Relaxed structures from a DFT study of interstitial H near the interface of amorphous Al2O3 on amorphous In3GaZn2O8

They can include metastable forms and reference structures, such as a clean host or a free molecule. Learned potentials proposed many of the starting structures, and made any amorphous part.

A periodic cell (Al52Ga10HIn30O158Zn20, charge +1), relaxed in r2SCAN:
271
Lattice="11 0 0 0 11 0 0 0 26.1985" pbc="T T T"
O 0.369 10.149 0.193
In 8.311 3.508 0.305
O 7.499 9.435 0.327
In 2.538 3.765 0.592
O 5.596 7.143 0.668
Zn 6.862 0.213 0.83
Zn 3.545 0.404 0.76
O 9.304 5.177 0.975
Ga 5.743 5.231 1.058
In 3.497 7.471 1.083
In 9.409 9.161 1.104
O 5.957 3.174 1.157
O 1.35 7.798 1.174
O 3.86 5.229 1.42
In 0.137 6.085 1.418
Zn 0.017 2.52 1.573
O 9.153 2.28 1.73
O 3.285 9.727 1.704
O 3.299 2.08 1.921
Zn 1.345 9.765 1.94
O 1.058 4.022 2.271
O 9.408 7.529 2.441
O 5.835 0.108 2.511
O 0.849 0.866 2.521
O 8.848 10.561 2.583
O 6.585 5.6 2.749
Zn 8.52 5.703 2.667
In 5.318 2.152 2.82
H 6.527 8.643 2.829
O 3.928 7.335 3.155
Zn 4.05 5.196 3.398
Ga 10.354 0.151 3.466
Ga 2.307 1.603 3.452
Zn 8.854 2.76 3.551
O 0.572 6.557 3.613
O 0.255 9.492 3.626
In 4.228 9.524 3.559
O 6.305 8.781 3.767
O 7.141 1.997 3.987
O 9.446 4.527 4.04
Ga 10.175 7.758 4.142
O 4.717 3.581 4.221
In 7.318 10.792 4.168
O 3.47 0.392 4.276
In 0.657 4.478 4.31
Zn 2.31 7.175 4.287
O 10.011 1.502 4.608
In 6.481 6.735 4.583
O 2.671 5.346 4.841
O 1.769 2.626 4.883
O 8.536 7.145 5.059
O 2.985 8.765 5.236
Zn 1.186 9.52 5.376
O 8.794 10.155 5.617
In 6.292 2.905 5.664
O 6.881 4.975 5.75
O 6.189 0.271 5.899
O 10.852 8.125 5.901
Zn 4.211 0.489 6.07
In 9.004 4.944 6.116
In 3.15 3.925 6.207
O 0.152 4.872 6.304
O 5.267 7.048 6.253
In 9.243 1.013 6.514
Zn 1.199 1.631 6.525
O 4.507 2.361 6.597
O 8.121 2.894 6.741
In 8.877 8.397 6.902
O 1.11 10.694 6.861
Zn 0.403 6.594 7.074
In 3.899 8.262 7.162
Zn 5.884 5.556 7.356
O 10.627 2.11 7.476
O 2.148 2.854 7.739
O 9.386 6.408 7.676
O 4.242 10.313 7.651
O 1.809 7.781 7.859
O 4.194 4.758 8.044
In 6.418 10.736 7.977
O 7.17 8.73 8.057
Ga 0.937 9.484 8.218
O 8.363 0.526 8.371
In 4.008 2.549 8.703
O 10.185 9.132 8.781
O 5.956 1.702 8.859
In 7.787 2.763 8.855
O 6.841 4.823 8.918
In 0.393 3.03 9.126
Zn 8.644 5.595 9.284
O 4.382 8.037 9.264
O 9.443 3.841 9.711
Zn 2.298 7.503 9.824
O 1.806 9.655 9.843
In 3.939 10.119 9.888
O 3.254 1.097 10.022
In 6.58 8.209 10.017
In 4.845 5.196 10.061
In 9.257 0.053 10.178
O 6.06 10.265 10.191
O 10.85 1.322 10.339
Ga 10.179 8.037 10.343
O 1.868 3.727 10.387
O 8.521 7.198 10.427
O 0.551 6.887 10.602
Zn 1.484 0.429 10.681
O 4.659 3.235 10.694
Zn 5.962 1.562 10.887
O 7.954 1.651 10.858
O 3.22 6.296 11.055
O 6.028 6.482 11.176
O 9.864 9.506 11.511
Ga 3.03 2.714 11.56
In 1.452 5.287 11.843
In 9.226 2.932 11.859
O 3.718 9.528 12.009
Zn 7.894 6.354 12.147
O 2.09 1.279 12.327
In 4.49 7.471 12.303
O 10.85 3.991 12.403
O 7.94 4.501 12.578
O 6.257 8.602 12.613
O 5.282 1.243 12.667
O 2.917 4.051 12.838
Zn 5.486 10.359 12.8
O 10 1.385 13.285
Ga 9.912 8.96 13.295
O 8.689 7.561 13.486
Ga 0.819 1.431 13.603
In 2.439 9.465 13.644
O 0.613 8.365 13.716
O 0.919 5.647 14.012
O 3.398 7.529 14.002
Al 10.947 4.216 14.132
Ga 5.869 2.063 14.182
O 5.672 3.906 14.236
Al 7.523 4.207 14.271
Zn 3.835 4.49 14.363
O 7.684 2.402 14.451
In 7.115 8.499 14.557
O 1.284 10.939 14.578
O 0.902 2.873 14.738
O 6.317 10.436 14.657
O 9.392 9.917 14.812
Al 0.739 7.079 14.936
O 9.422 4.501 14.981
In 9.125 1.072 15.208
O 7.264 5.703 15.336
O 3.044 9.386 15.717
O 10.193 7.244 15.843
Al 3.626 7.637 15.85
O 5.221 1.571 15.904
O 4.032 5.765 15.898
Al 8.957 5.957 15.933
O 5.605 7.682 15.927
O 1.904 6.887 16.216
Al 6.117 0.061 16.27
O 2.98 3.523 16.282
Al 9.747 8.948 16.297
Al 1.793 10.518 16.268
Al 5.756 5.849 16.378
Al 1.198 2.641 16.497
O 8.062 8.463 16.611
O 10.36 2.06 16.7
Al 2.356 5.193 16.686
O 7.797 0.396 16.784
O 2.023 1.138 16.883
Al 4.518 2.867 16.939
O 0.259 9.714 16.943
O 0.616 4.311 17.058
O 5.718 4.177 17.215
Al 9.755 3.572 17.426
O 5.477 9.854 17.388
O 8.866 5.151 17.509
Al 6.519 8.283 17.476
O 8.016 2.878 17.848
O 3.84 7.761 17.854
O 6.601 6.412 17.959
Al 7.246 4.456 18.11
O 2.564 10.257 18.223
Al 7.891 1.217 18.344
Al 4.069 9.415 18.341
O 4.181 2.023 18.434
O 2.525 5.312 18.44
Al 2.513 1.133 18.706
Al 0.806 9.621 18.68
O 1.401 2.576 18.82
Al 2.689 6.973 18.932
Al 1.089 4.38 19.081
O 6.448 0.606 19.19
O 10.159 3.5 19.226
O 1.302 8.001 19.168
O 6.806 8.565 19.238
O 10.13 9.099 19.299
O 9.299 0.887 19.378
Al 10.859 1.858 19.549
O 0.014 5.75 19.498
O 0.76 0.212 19.573
Al 7.193 6.835 19.677
Al 5.035 1.551 19.942
O 7.476 4.751 19.873
Al 10.643 7.447 19.93
Al 9.405 5.051 20.011
O 8.897 6.823 20.055
O 4.511 9.386 20.141
Al 6.361 10.009 20.296
Al 9.454 10.362 20.282
O 3.331 0.89 20.399
O 3.421 6.803 20.526
O 5.862 2.863 20.933
O 1.838 4.319 20.882
O 5.912 6.42 20.86
O 7.947 10.218 21.097
O 0.408 1.92 21.291
Al 6.093 4.671 21.29
Al 4.801 7.793 21.272
O 5.534 0.381 21.415
Al 0.921 0.205 21.468
Al 3.763 10.494 21.495
Al 2.935 5.513 21.613
O 0.13 7.441 21.646
O 2.05 9.844 21.568
O 9.75 4.688 21.729
O 10.383 10.418 21.762
O 6.145 8.786 21.969
Al 1.375 3.107 22.077
Al 6.408 1.728 22.249
O 4.351 4.6 22.2
Al 1.686 8.167 22.398
Al 0.142 5.774 22.555
O 3.62 8.29 22.578
O 8.102 2.158 22.686
Al 7.552 9.511 22.661
O 7.138 4.794 22.811
O 1.919 6.335 22.787
Al 8.698 3.886 22.899
O 2.77 2.407 22.969
O 0.687 4.082 23.309
O 3.937 10.904 23.332
O 0.974 0.436 23.461
Al 4.12 3.418 23.506
O 8.984 8.871 23.49
Al 10.452 10.001 23.455
O 5.559 2.377 23.683
O 7.02 10.978 23.652
Al 2.614 0.888 23.885
O 0.74 8.813 23.878
O 10.142 5.965 24.005
O 5.011 6.418 24.125
Al 8.328 1.224 24.229
Al 6.554 5.719 24.232
Al 4.117 7.872 24.199
Al 5.361 10.749 24.376
O 9.267 3.523 24.548
Al 9.298 7.383 24.48
O 9.776 0.296 24.584
O 7.581 7.066 24.839
O 5.361 9.049 24.83
Al 10.959 4.137 24.899
O 3.999 3.407 25.287
O 2.804 8.055 25.347
Al 0.462 0.737 25.353
O 2.292 0.804 25.574
Al 5.661 2.587 25.601
O 6.578 4.57 25.583
Al 1.013 8.463 25.64
O 7.424 1.754 25.658
O 5.157 0.742 25.846
O 0.33 2.484 25.814
Al 6.54 8.157 25.814
O 10.244 7.857 25.881
O 1.061 5.056 25.971

A periodic cell (Al52Ga10HIn30O158Zn20, net moment 1 μB), relaxed in r2SCAN:
271
Lattice="11 0 0 0 11 0 0 0 26.1985" pbc="T T T"
O 0.336 10.086 0.188
O 7.511 9.468 0.296
In 8.238 3.529 0.398
In 2.561 3.766 0.63
O 5.57 7.201 0.679
Zn 6.915 0.254 0.811
Zn 3.574 0.376 0.762
O 9.262 5.184 0.99
Ga 5.738 5.283 1.05
O 5.967 3.192 1.147
In 3.467 7.482 1.085
O 1.313 7.753 1.142
In 9.405 9.119 1.071
O 3.86 5.248 1.414
In 0.118 6.036 1.413
Zn 0.029 2.462 1.614
O 9.161 2.266 1.735
O 3.271 9.703 1.709
O 3.296 2.061 1.911
Zn 1.333 9.726 1.942
O 1.05 4.005 2.26
O 9.42 7.518 2.425
O 5.853 0.12 2.468
O 0.856 0.822 2.527
O 8.857 10.533 2.564
O 6.575 5.614 2.738
Zn 8.514 5.714 2.704
In 5.326 2.149 2.809
H 6.507 8.629 2.816
O 3.904 7.321 3.158
Zn 4.08 5.212 3.412
Ga 10.348 0.108 3.479
Ga 2.316 1.572 3.457
Zn 8.872 2.739 3.569
O 0.567 6.532 3.606
O 0.261 9.457 3.631
In 4.212 9.495 3.576
O 6.296 8.777 3.756
O 7.151 1.99 3.978
O 9.451 4.513 4.041
Ga 10.184 7.745 4.136
In 7.312 10.782 4.149
O 4.726 3.575 4.207
O 3.491 0.377 4.274
In 0.662 4.461 4.316
Zn 2.297 7.157 4.311
O 10.034 1.482 4.607
In 6.48 6.734 4.598
O 2.669 5.328 4.837
O 1.773 2.608 4.879
O 8.544 7.131 5.043
O 2.977 8.745 5.254
Zn 1.183 9.505 5.393
O 8.804 10.142 5.595
In 6.295 2.889 5.66
O 6.883 4.964 5.751
O 6.207 0.279 5.902
O 10.856 8.103 5.905
Zn 4.225 0.478 6.073
In 9.007 4.928 6.122
In 3.148 3.921 6.217
O 0.156 4.854 6.315
O 5.269 7.039 6.27
In 9.238 1 6.509
Zn 1.201 1.617 6.526
O 4.505 2.355 6.595
O 8.128 2.885 6.74
In 8.88 8.389 6.895
O 1.11 10.681 6.875
Zn 0.404 6.577 7.089
In 3.897 8.251 7.181
Zn 5.889 5.543 7.362
O 10.628 2.083 7.484
O 2.147 2.845 7.746
O 9.386 6.402 7.678
O 4.25 10.307 7.662
O 1.804 7.766 7.885
In 6.422 10.732 7.983
O 4.196 4.746 8.054
O 7.178 8.728 8.06
Ga 0.937 9.473 8.234
O 8.365 0.524 8.375
In 4.013 2.541 8.703
O 10.183 9.128 8.801
O 5.958 1.696 8.866
In 7.795 2.756 8.855
O 6.846 4.812 8.929
In 0.394 3.027 9.12
Zn 8.645 5.592 9.285
O 4.387 8.031 9.289
O 9.451 3.84 9.724
Zn 2.298 7.491 9.843
O 1.807 9.654 9.86
In 3.94 10.12 9.894
O 3.246 1.1 10.03
In 6.585 8.2 10.018
In 4.85 5.193 10.066
In 9.255 0.042 10.183
O 6.062 10.261 10.213
O 10.836 1.335 10.367
O 1.853 3.72 10.406
O 8.526 7.185 10.445
Ga 10.183 8.03 10.358
O 0.556 6.883 10.638
Zn 1.471 0.43 10.681
O 4.661 3.23 10.702
Zn 5.968 1.567 10.893
O 7.957 1.653 10.869
O 3.223 6.283 11.073
O 6.038 6.468 11.198
O 9.874 9.497 11.532
Ga 3.03 2.702 11.556
In 9.25 2.927 11.854
In 1.452 5.276 11.864
O 3.729 9.525 12.018
Zn 7.896 6.342 12.16
O 2.095 1.265 12.334
In 4.497 7.467 12.306
O 10.844 4.003 12.453
O 7.982 4.498 12.634
O 6.267 8.595 12.629
O 5.289 1.239 12.677
O 2.916 4.031 12.848
Zn 5.503 10.355 12.782
O 10.01 1.384 13.299
Ga 9.921 8.941 13.306
O 8.699 7.54 13.514
Ga 0.83 1.427 13.61
In 2.445 9.462 13.642
O 0.621 8.356 13.736
O 3.401 7.529 14.006
O 0.935 5.634 14.059
Ga 5.879 2.043 14.194
Al 10.958 4.207 14.183
O 5.677 3.889 14.254
Al 7.519 4.187 14.304
Zn 3.838 4.47 14.368
O 7.69 2.389 14.483
In 7.128 8.51 14.56
O 1.289 10.931 14.581
O 6.33 10.447 14.662
O 0.924 2.858 14.754
O 9.393 9.905 14.821
Al 0.751 7.078 14.959
O 9.457 4.462 15.108
In 9.146 1.061 15.215
O 7.278 5.681 15.365
O 3.064 9.39 15.719
Al 3.636 7.639 15.847
O 5.231 1.567 15.923
O 4.037 5.765 15.892
O 10.208 7.244 15.869
O 5.614 7.678 15.923
Al 8.958 5.976 15.974
O 1.92 6.902 16.236
Al 6.132 0.061 16.279
O 2.996 3.524 16.286
Al 9.756 8.949 16.311
Al 1.811 10.519 16.266
Al 5.754 5.849 16.383
Al 1.223 2.637 16.516
O 8.072 8.442 16.619
O 10.384 2.048 16.709
Al 2.366 5.197 16.681
O 7.817 0.384 16.788
O 2.058 1.136 16.877
Al 4.526 2.866 16.949
O 0.274 9.721 16.937
O 0.635 4.325 17.029
O 5.714 4.183 17.224
Al 9.762 3.599 17.348
O 5.486 9.849 17.387
Al 6.521 8.277 17.477
O 8.873 5.184 17.564
O 8.023 2.896 17.799
O 3.852 7.757 17.859
O 6.591 6.417 17.961
Al 7.243 4.462 18.111
O 2.576 10.261 18.224
Al 7.898 1.241 18.328
Al 4.074 9.413 18.335
O 2.533 5.312 18.438
O 4.189 2.038 18.451
Al 2.527 1.141 18.707
Al 0.816 9.634 18.672
O 1.415 2.589 18.785
Al 2.686 6.975 18.93
Al 1.082 4.39 19.06
O 6.45 0.634 19.163
O 10.18 3.514 19.16
O 1.306 8.016 19.16
O 6.799 8.57 19.238
O 10.128 9.116 19.272
O 9.302 0.906 19.36
O 0.021 5.777 19.441
O 0.765 0.228 19.548
Al 10.861 1.874 19.511
Al 7.183 6.838 19.681
O 7.464 4.76 19.868
Al 9.408 5.06 19.923
Al 10.635 7.46 19.901
Al 5.05 1.579 19.964
O 8.894 6.832 20.023
O 4.506 9.396 20.133
Al 6.353 10.031 20.274
Al 9.448 10.379 20.257
O 3.318 0.917 20.406
O 3.401 6.812 20.535
O 1.813 4.336 20.887
O 5.902 6.43 20.866
O 5.874 2.871 20.967
O 7.939 10.242 21.066
O 0.41 1.93 21.258
Al 6.106 4.675 21.307
Al 4.793 7.806 21.276
Al 0.925 0.218 21.446
O 5.536 0.4 21.383
O 2.049 9.85 21.543
Al 3.764 10.517 21.476
O 9.797 4.665 21.616
Al 2.91 5.527 21.627
O 0.111 7.459 21.618
O 10.382 10.433 21.732
O 6.13 8.818 21.97
Al 1.34 3.123 22.074
O 4.334 4.62 22.21
Al 6.47 1.712 22.294
Al 1.664 8.177 22.378
Al 0.072 5.78 22.509
O 3.593 8.283 22.575
O 8.133 2.304 22.677
Al 7.519 9.6 22.651
O 7.145 4.875 22.825
O 1.85 6.326 22.791
O 2.734 2.441 22.995
Al 8.78 4.1 22.953
O 0.599 4.066 23.32
O 3.944 10.931 23.296
O 0.979 0.443 23.429
Al 10.416 10.024 23.427
Al 4.112 3.43 23.507
O 8.94 8.924 23.473
O 6.995 0.102 23.57
O 5.553 2.406 23.686
O 9.795 5.906 23.77
Al 2.614 0.887 23.868
O 0.707 8.825 23.85
O 4.96 6.444 24.145
Al 6.515 5.771 24.236
Al 4.098 7.917 24.203
Al 8.502 1.516 24.252
Al 5.375 10.81 24.346
Al 9.21 7.398 24.411
O 9.793 0.339 24.566
O 9.296 3.377 24.587
O 7.513 7.129 24.838
O 5.342 9.106 24.815
Al 0.026 3.882 24.954
O 3.985 3.409 25.292
O 2.775 8.066 25.337
Al 0.493 0.636 25.354
O 2.313 0.672 25.549
Al 5.653 2.591 25.591
O 6.571 4.623 25.585
Al 0.98 8.426 25.61
O 7.429 1.793 25.655
O 5.159 0.768 25.834
O 10.224 7.787 25.794
Al 6.505 8.217 25.819
O 0.397 2.358 25.854
O 1.008 4.973 25.947

A periodic cell (Al52Ga10HIn30O158Zn20, net moment 1 μB), relaxed in r2SCAN:
271
Lattice="11 0 0 0 11 0 0 0 26.1985" pbc="T T T"
O 7.725 9.655 0.169
O 0.342 10.07 0.183
In 8.321 3.493 0.272
Zn 3.591 0.284 0.732
In 2.547 3.683 0.662
O 5.627 7.678 0.906
Ga 5.697 4.864 1.143
O 9.309 5.066 1.061
In 3.43 7.466 1.115
In 9.479 9.066 1.086
Zn 7.538 0.432 1.154
O 5.917 3 1.153
O 1.296 7.733 1.152
O 3.88 5.235 1.364
In 0.125 5.991 1.417
O 9.026 2.081 1.639
Zn 10.959 2.291 1.646
H 6.041 7.233 1.685
O 3.243 9.675 1.761
O 3.245 1.983 1.893
Zn 1.312 9.763 1.975
O 0.994 3.856 2.262
O 5.996 0.046 2.385
O 9.44 7.447 2.394
O 0.811 0.723 2.635
O 6.518 5.802 2.57
O 8.87 10.493 2.571
Zn 8.463 5.692 2.694
In 5.256 1.937 2.845
O 3.893 7.23 3.159
Zn 4.091 5.205 3.441
Ga 2.304 1.516 3.472
Zn 8.831 2.698 3.49
O 0.571 6.447 3.59
O 0.229 9.366 3.639
In 4.28 9.431 3.569
Ga 10.268 10.992 3.685
O 7.147 1.931 3.952
O 9.397 4.469 4.004
O 4.794 3.553 4.077
Ga 10.202 7.673 4.113
O 3.686 0.445 4.202
O 6.145 8.874 4.204
In 7.244 10.659 4.191
In 0.629 4.366 4.302
Zn 2.288 7.101 4.331
O 10.033 1.548 4.592
In 6.438 6.877 4.652
O 2.638 5.255 4.822
O 1.784 2.546 4.904
O 8.556 7.126 5.019
O 2.948 8.729 5.205
Zn 1.167 9.45 5.399
O 8.96 10.189 5.477
In 6.295 2.92 5.589
O 6.854 5.016 5.677
O 10.87 8.037 5.894
O 6.368 0.457 6.006
Zn 4.333 0.519 6.051
In 8.976 4.958 6.079
In 3.074 3.932 6.282
O 0.133 4.819 6.29
O 5.097 6.891 6.279
In 9.14 1.083 6.468
Zn 1.172 1.569 6.539
O 4.504 2.415 6.569
O 8.1 2.97 6.747
In 8.931 8.404 6.858
O 1.154 10.64 6.865
Zn 0.403 6.53 7.097
In 3.878 8.265 7.139
Zn 5.848 5.472 7.343
O 10.602 2.03 7.497
O 4.286 10.312 7.608
O 9.384 6.396 7.659
O 2.12 2.793 7.771
O 1.794 7.747 7.878
O 7.178 8.715 7.939
In 6.436 10.739 8.018
O 4.153 4.704 8.1
Ga 0.939 9.459 8.236
O 8.371 0.541 8.371
In 4.011 2.521 8.701
O 10.178 9.124 8.782
O 5.948 1.696 8.911
In 7.775 2.768 8.857
O 6.824 4.819 8.921
In 0.37 3.007 9.122
O 4.381 8.03 9.247
Zn 8.644 5.585 9.262
O 9.437 3.838 9.728
Zn 2.288 7.49 9.831
In 6.573 8.136 9.886
O 1.819 9.639 9.855
In 3.962 10.105 9.882
O 3.259 1.072 10.016
In 4.819 5.196 10.075
In 9.25 0.059 10.187
O 6.097 10.184 10.178
Ga 10.165 8.035 10.347
O 10.847 1.324 10.379
O 1.826 3.735 10.407
O 8.51 7.186 10.414
O 0.538 6.888 10.629
Zn 1.49 0.423 10.672
O 4.636 3.237 10.725
Zn 5.957 1.638 10.929
O 7.948 1.666 10.879
O 3.209 6.305 11.077
O 6.025 6.488 11.17
O 9.869 9.5 11.523
Ga 2.998 2.738 11.564
In 9.229 2.949 11.867
In 1.429 5.3 11.864
O 3.744 9.536 12.011
Zn 7.872 6.383 12.154
O 2.096 1.285 12.325
In 4.5 7.481 12.305
O 10.831 4.014 12.458
O 7.966 4.531 12.635
O 5.307 1.228 12.691
O 6.256 8.575 12.693
Zn 5.529 10.347 12.793
O 2.9 4.066 12.852
O 10.006 1.39 13.296
Ga 9.924 8.952 13.302
O 8.709 7.55 13.514
Ga 0.826 1.44 13.599
In 2.455 9.472 13.636
O 0.627 8.373 13.737
O 3.399 7.54 14.007
O 0.924 5.652 14.06
Ga 5.891 2.046 14.204
Al 10.953 4.222 14.186
O 5.675 3.893 14.261
Al 7.515 4.209 14.307
Zn 3.841 4.487 14.366
O 7.7 2.41 14.481
In 7.144 8.521 14.585
O 1.302 10.947 14.57
O 0.92 2.869 14.748
O 6.358 10.471 14.676
O 9.399 9.914 14.824
Al 0.753 7.095 14.961
O 9.455 4.477 15.113
In 9.149 1.072 15.213
O 7.279 5.698 15.376
O 3.073 9.405 15.72
Al 3.64 7.652 15.845
O 5.243 1.581 15.933
O 4.042 5.779 15.895
O 10.213 7.259 15.876
O 5.618 7.693 15.941
Al 8.962 5.99 15.982
O 1.923 6.915 16.238
Al 6.147 0.078 16.292
O 2.998 3.538 16.279
Al 9.764 8.963 16.317
Al 1.817 10.536 16.254
Al 5.757 5.865 16.394
Al 1.221 2.651 16.509
O 8.079 8.456 16.634
O 10.383 2.065 16.708
Al 2.368 5.209 16.68
O 7.832 0.402 16.797
O 2.058 1.151 16.871
Al 4.533 2.888 16.942
O 0.285 9.737 16.931
O 0.639 4.337 17.03
O 5.72 4.2 17.234
Al 9.768 3.615 17.357
O 5.497 9.867 17.399
Al 6.526 8.289 17.489
O 8.881 5.203 17.576
O 8.027 2.92 17.814
O 3.856 7.772 17.865
O 6.597 6.429 17.977
Al 7.246 4.486 18.13
O 2.584 10.281 18.225
Al 7.913 1.265 18.332
Al 4.077 9.428 18.331
O 4.189 2.06 18.441
O 2.54 5.321 18.437
Al 2.532 1.159 18.696
Al 0.826 9.647 18.665
O 1.42 2.599 18.787
Al 2.689 6.984 18.928
Al 1.095 4.398 19.069
O 6.457 0.666 19.16
O 10.19 3.526 19.168
O 1.312 8.028 19.154
O 6.8 8.582 19.247
O 10.134 9.123 19.253
O 9.313 0.924 19.366
Al 10.874 1.886 19.525
O 0.036 5.785 19.462
O 0.77 0.232 19.556
Al 7.195 6.851 19.695
Al 5.052 1.616 19.95
O 7.471 4.789 19.891
Al 9.417 5.071 19.936
Al 10.648 7.474 19.902
O 8.908 6.849 20.032
O 4.511 9.422 20.134
Al 9.47 10.388 20.244
Al 6.362 10.059 20.264
O 3.324 0.948 20.398
O 3.403 6.823 20.534
O 1.847 4.332 20.89
O 5.913 6.46 20.892
O 5.854 2.928 20.959
O 7.957 10.243 21.048
O 0.433 1.934 21.265
Al 4.79 7.83 21.269
O 5.554 0.443 21.374
Al 6.107 4.721 21.359
Al 0.945 0.216 21.458
O 2.083 9.841 21.542
Al 3.775 10.557 21.454
O 9.796 4.663 21.625
Al 2.916 5.541 21.64
O 0.125 7.478 21.618
O 10.401 10.421 21.722
O 6.121 8.85 21.964
Al 1.367 3.124 22.084
Al 6.455 1.778 22.26
O 4.347 4.674 22.272
Al 1.688 8.171 22.384
Al 0.066 5.79 22.51
O 3.617 8.21 22.614
Al 7.54 9.581 22.62
O 8.12 2.315 22.689
O 1.84 6.324 22.798
O 7.128 4.908 22.908
O 2.76 2.454 23.02
Al 8.784 4.132 22.986
O 0.623 4.074 23.325
O 3.956 10.911 23.263
O 1.013 0.447 23.408
O 8.947 8.891 23.442
Al 10.426 9.98 23.405
O 7.036 0.079 23.559
Al 4.125 3.456 23.552
O 5.554 2.403 23.677
O 9.759 5.929 23.737
Al 2.649 0.883 23.877
O 0.738 8.825 23.855
Al 8.399 1.339 24.184
Al 4.127 7.899 24.248
Al 5.39 10.789 24.315
Al 6.527 5.793 24.367
O 4.945 6.408 24.393
Al 9.203 7.399 24.426
O 9.802 0.305 24.516
O 9.342 3.44 24.581
O 5.394 9.095 24.783
O 7.518 7.177 24.944
Al 0.07 3.841 24.959
Al 0.492 0.61 25.318
O 4.017 3.384 25.332
O 2.804 8.095 25.377
O 2.299 0.651 25.546
O 7.424 1.771 25.607
Al 5.626 2.416 25.595
Al 0.996 8.42 25.619
O 6.638 4.653 25.713
O 5.066 0.721 25.75
O 10.261 7.745 25.779
O 0.363 2.311 25.879
Al 6.62 8.431 25.855
O 1.041 4.927 25.967
